Relaxed surfaces of Li15Pb4 (I-43d)

Miller indices refer to the conventional cell with roughly a = 11.3 Å. A slab's termination, or an adsorbate's site, needn't be the most stable one. Unless it was free, the lattice is the bulk crystal's, which may come from another functional.

A (110) slab with N added as an adsorbate (60 Li, 1 N and 16 Pb atoms), relaxed in RPBE with the first 43 atoms held:
77
Lattice="10.0159 0 0 -3.3386 18.8862 0 0 0 22.598" pbc="T T F"
Li -0.114 6.777 6.26
Li 5.941 9.421 6.255
Li 3.216 16.309 6.267
Li 3.12 7.724 6.427
Li 6.439 17.276 6.442
Li 2.293 2.436 6.824
Li 5.453 12.31 6.792
Li 0.687 11.135 6.99
Li 7.386 1.68 7.054
Li 4.606 4.801 7.123
Li -2.083 14.284 7.154
Pb -1.446 9.116 7.3
Pb 1.881 18.634 7.314
Li 6.847 6.865 7.432
Li 0.105 16.432 7.386
Li -0.413 3.725 7.642
Li 2.866 13.227 7.651
Pb 1.947 5.44 7.845
Pb 3.591 10.241 7.757
Pb 0.212 0.76 7.941
Pb 5.269 14.974 7.86
Li 1.203 8.511 8.336
Li 4.551 17.909 8.483
Li 4.969 2.234 8.702
Pb 6.948 4.339 8.667
Li -1.708 11.677 8.702
Pb 0.271 13.782 8.667
Li 2.915 0.213 9.03
Li -0.835 6.492 9.027
Li 6.254 9.656 9.03
Li 2.504 15.935 9.027
Li 3.835 7.533 9.262
Li -2.842 16.976 9.262
Li 1.63 3.001 9.59
Li 4.969 12.444 9.59
Li 8.308 1.848 9.81
Li 1.63 11.291 9.81
Li 4.173 4.722 10.049
Li -2.504 14.165 10.049
Li -1.173 9.309 10.288
Li 2.166 18.752 10.288
Li 6.643 6.545 10.508
Li -0.034 15.989 10.508
Li 1.609 5.933 10.873
Li 4.071 10.047 10.928
Li 2.182 13.865 10.922
Li 0.746 0.612 10.96
Li 8.881 4.378 10.952
Li 5.004 15.4 11.253
Pb 3.661 2.011 11.421
Li 6.315 3.18 11.438
Li -0.486 12.72 11.47
Li 1.56 8.757 11.672
Pb 6.855 11.603 11.657
Li 4.872 17.894 11.922
Pb -2.15 16.656 11.985
Pb 4.15 7.124 12.186
Pb 2.182 16.589 12.207
Pb -0.89 7.096 12.291
Li 6.563 8.846 12.377
Pb 1.778 11.427 12.709
Li 4.347 12.447 12.73
Li -0.078 18.403 12.68
Pb 8.618 1.875 12.792
Li 3.776 4.405 12.925
N 5.83 16.287 12.939
Li 5.992 0.677 13.059
Li 1.368 2.286 13.053
Li -0.779 10.089 13.099
Li 6.646 14.43 13.126
Li 6.598 6.096 13.34
Li 1.475 14.173 13.603
Li -0.742 4.525 13.661
Li 1.623 6.904 13.706
Li 3.696 9.544 13.71
Li 4.265 15.993 13.89
Li 6.358 18.026 13.869

A (110) slab with N added as an adsorbate (60 Li, 1 N and 16 Pb atoms), relaxed in RPBE with the first 43 atoms held:
77
Lattice="10.0159 0 0 -3.3386 18.8862 0 0 0 22.598" pbc="T T F"
Li -0.114 6.777 6.26
Li 5.941 9.421 6.255
Li 3.216 16.309 6.267
Li 3.12 7.724 6.427
Li 6.439 17.276 6.442
Li 2.293 2.436 6.824
Li 5.453 12.31 6.792
Li 0.687 11.135 6.99
Li 7.386 1.68 7.054
Li 4.606 4.801 7.123
Li -2.083 14.284 7.154
Pb -1.446 9.116 7.3
Pb 1.881 18.634 7.314
Li 6.847 6.865 7.432
Li 0.105 16.432 7.386
Li -0.413 3.725 7.642
Li 2.866 13.227 7.651
Pb 1.947 5.44 7.845
Pb 3.591 10.241 7.757
Pb 0.212 0.76 7.941
Pb 5.269 14.974 7.86
Li 1.203 8.511 8.336
Li 4.551 17.909 8.483
Li 4.969 2.234 8.702
Pb 6.948 4.339 8.667
Li -1.708 11.677 8.702
Pb 0.271 13.782 8.667
Li 2.915 0.213 9.03
Li -0.835 6.492 9.027
Li 6.254 9.656 9.03
Li 2.504 15.935 9.027
Li 3.835 7.533 9.262
Li -2.842 16.976 9.262
Li 1.63 3.001 9.59
Li 4.969 12.444 9.59
Li 8.308 1.848 9.81
Li 1.63 11.291 9.81
Li 4.173 4.722 10.049
Li -2.504 14.165 10.049
Li -1.173 9.309 10.288
Li 2.166 18.752 10.288
Li 6.643 6.545 10.508
Li -0.034 15.989 10.508
Li 1.581 6.047 10.745
Li 5.047 15.445 10.797
Li 0.89 0.565 10.904
Li 4.147 10.103 10.948
Li 2.266 13.867 10.857
Li -0.365 12.589 11.342
Li 6.302 3.193 11.372
Li 8.494 4.496 11.392
Pb 6.926 11.448 11.561
Li 5.015 18.289 11.561
Pb 3.582 1.851 11.699
Li 1.657 8.823 11.754
Pb 4.156 7.13 12.137
Pb 2.652 16.513 12.092
Pb -2.527 16.669 12.187
Pb -0.756 7.182 12.301
Li 6.64 8.718 12.489
Li 0.06 17.889 12.612
Li 1.308 3.358 12.656
Pb 1.941 11.534 12.697
Li 4.523 12.703 12.686
Li 5.98 0.365 13.021
Pb 8.493 1.969 13.005
N 7.248 3.958 12.972
Li 6.559 5.726 13.048
Li 7.472 13.935 13.004
Li -0.67 10.194 13.077
Li 1.641 14.283 13.553
Li 0.845 0.375 13.668
Li 5.572 3.296 13.711
Li 1.726 6.644 13.654
Li 3.749 9.572 13.724
Li 5.031 16.364 13.677
Li 8.752 4.688 13.963

A (110) slab with N added as an adsorbate (60 Li, 1 N and 16 Pb atoms), relaxed in RPBE with the first 43 atoms held:
77
Lattice="10.0159 0 0 -3.3386 18.8862 0 0 0 22.598" pbc="T T F"
Li -0.114 6.777 6.26
Li 5.941 9.421 6.255
Li 3.216 16.309 6.267
Li 3.12 7.724 6.427
Li 6.439 17.276 6.442
Li 2.293 2.436 6.824
Li 5.453 12.31 6.792
Li 0.687 11.135 6.99
Li 7.386 1.68 7.054
Li 4.606 4.801 7.123
Li -2.083 14.284 7.154
Pb -1.446 9.116 7.3
Pb 1.881 18.634 7.314
Li 6.847 6.865 7.432
Li 0.105 16.432 7.386
Li -0.413 3.725 7.642
Li 2.866 13.227 7.651
Pb 1.947 5.44 7.845
Pb 3.591 10.241 7.757
Pb 0.212 0.76 7.941
Pb 5.269 14.974 7.86
Li 1.203 8.511 8.336
Li 4.551 17.909 8.483
Li 4.969 2.234 8.702
Pb 6.948 4.339 8.667
Li -1.708 11.677 8.702
Pb 0.271 13.782 8.667
Li 2.915 0.213 9.03
Li -0.835 6.492 9.027
Li 6.254 9.656 9.03
Li 2.504 15.935 9.027
Li 3.835 7.533 9.262
Li -2.842 16.976 9.262
Li 1.63 3.001 9.59
Li 4.969 12.444 9.59
Li 8.308 1.848 9.81
Li 1.63 11.291 9.81
Li 4.173 4.722 10.049
Li -2.504 14.165 10.049
Li -1.173 9.309 10.288
Li 2.166 18.752 10.288
Li 6.643 6.545 10.508
Li -0.034 15.989 10.508
Li 1.644 5.921 10.922
Li 4.14 10.043 10.882
Li 4.888 15.28 10.921
Li 0.81 0.495 10.956
Li 8.866 4.445 10.973
Li 2.375 13.885 11.023
Li 6.285 3.19 11.351
Li -0.363 12.567 11.362
Pb 3.681 1.919 11.451
Li 1.65 8.74 11.541
Pb 6.886 11.419 11.572
Li 4.975 18.288 11.633
Pb -2.548 16.556 12.147
Pb 2.47 16.688 12.083
Pb 4.23 7.11 12.196
Pb -0.792 7.141 12.276
Li 6.682 8.7 12.372
N 3.598 14.685 12.427
Li 4.443 12.943 12.551
Li -0.23 18.19 12.58
Pb 1.887 11.319 12.684
Pb 8.578 2.14 12.81
Li 1.335 2.558 12.795
Li 3.846 4.376 12.936
Li 7.523 13.851 13.01
Li 6.001 0.879 13.104
Li -0.758 10.096 13.053
Li 6.711 5.886 13.252
Li 4.913 15.729 13.419
Li 4.067 9.726 13.592
Li 2.171 14.045 13.585
Li -0.564 4.69 13.722
Li 1.745 7.144 13.721
Li 6.659 18.73 13.852

A (110) slab (60 Li and 16 Pb atoms), relaxed in RPBE with the first 43 atoms held:
76
Lattice="10.0159 0 0 -3.3386 18.8862 0 0 0 22.598" pbc="T T F"
Li -3.06 18.869 6.239
Li 9.193 4.647 6.253
Li 3.626 9.517 6.28
Li 1.653 6.804 6.421
Li 4.973 16.146 6.45
Li 6.599 6.029 6.804
Li 0.307 15.137 6.826
Li 6.004 0.682 7.031
Li -0.738 10.148 7.022
Li 7.315 13.759 7.11
Li 3.884 4.386 7.158
Pb 8.578 2.065 7.269
Pb 1.838 11.507 7.329
Li 1.262 2.867 7.39
Li 4.502 12.492 7.412
Li -0.033 18.159 7.619
Li 6.6 8.782 7.668
Pb -0.859 7.115 7.778
Pb -2.437 16.48 7.815
Pb 4.156 7.129 7.882
Pb 2.568 16.583 7.945
Li 1.572 8.77 8.41
Li 4.984 18.244 8.405
Pb 3.609 1.978 8.667
Li 6.254 3.142 8.702
Pb 6.948 11.421 8.667
Li -0.424 12.585 8.702
Li 0.835 0.59 9.027
Li 8.843 4.405 9.03
Li 4.173 10.033 9.027
Li 2.166 13.848 9.03
Li 1.635 5.977 9.262
Li 4.974 15.421 9.262
Li 6.643 6.545 9.59
Li -0.034 15.989 9.59
Li -1.173 9.309 9.81
Li 2.166 18.752 9.81
Li 4.173 4.722 10.049
Li -2.504 14.165 10.049
Li 8.308 1.848 10.288
Li 1.63 11.291 10.288
Li 1.63 3.001 10.508
Li 4.969 12.444 10.508
Li -2.871 16.934 10.776
Li 2.87 0.141 10.866
Li -0.765 6.494 10.93
Li 3.818 7.555 10.853
Li 6.197 9.692 10.985
Li 2.474 15.956 10.975
Li 4.939 2.181 11.356
Li -1.742 11.665 11.388
Pb 7.011 4.275 11.52
Pb 0.262 13.821 11.514
Li 4.476 17.869 11.618
Li 1.168 8.542 11.737
Pb 0.193 0.702 12.118
Pb 1.911 5.538 12.16
Pb 5.246 14.943 12.209
Pb 3.56 10.245 12.341
Li 2.862 13.206 12.435
Li -0.296 3.646 12.56
Li 6.818 6.846 12.616
Li -0.024 16.49 12.697
Pb 1.852 18.569 12.741
Pb -1.495 9.12 12.758
Li 7.384 1.61 13.031
Li 4.525 4.734 12.978
Li -2.117 14.263 12.972
Li 0.65 11.156 13.104
Li 5.458 12.286 13.307
Li 2.645 0.814 13.579
Li 6.406 17.237 13.639
Li -0.203 6.743 13.74
Li 3.045 7.732 13.681
Li 3.099 16.204 13.748
Li 5.9 9.391 13.791
